Relaxed crystal structures

CsRb (Fm-3m), relaxed in PBE:
{"group": "Fm-3m", "cell": {"a": 9.695}, "sites": [["Cs", "4a", 0, 0, 0], ["Rb", "4b", 0.5, 0.5, 0.5]]}

XeKr (Fm-3m), relaxed in PBE:
{"group": "Fm-3m", "cell": {"a": 9.148}, "sites": [["Kr", "4a", 0, 0, 0], ["Xe", "4b", 0.5, 0.5, 0.5]]}
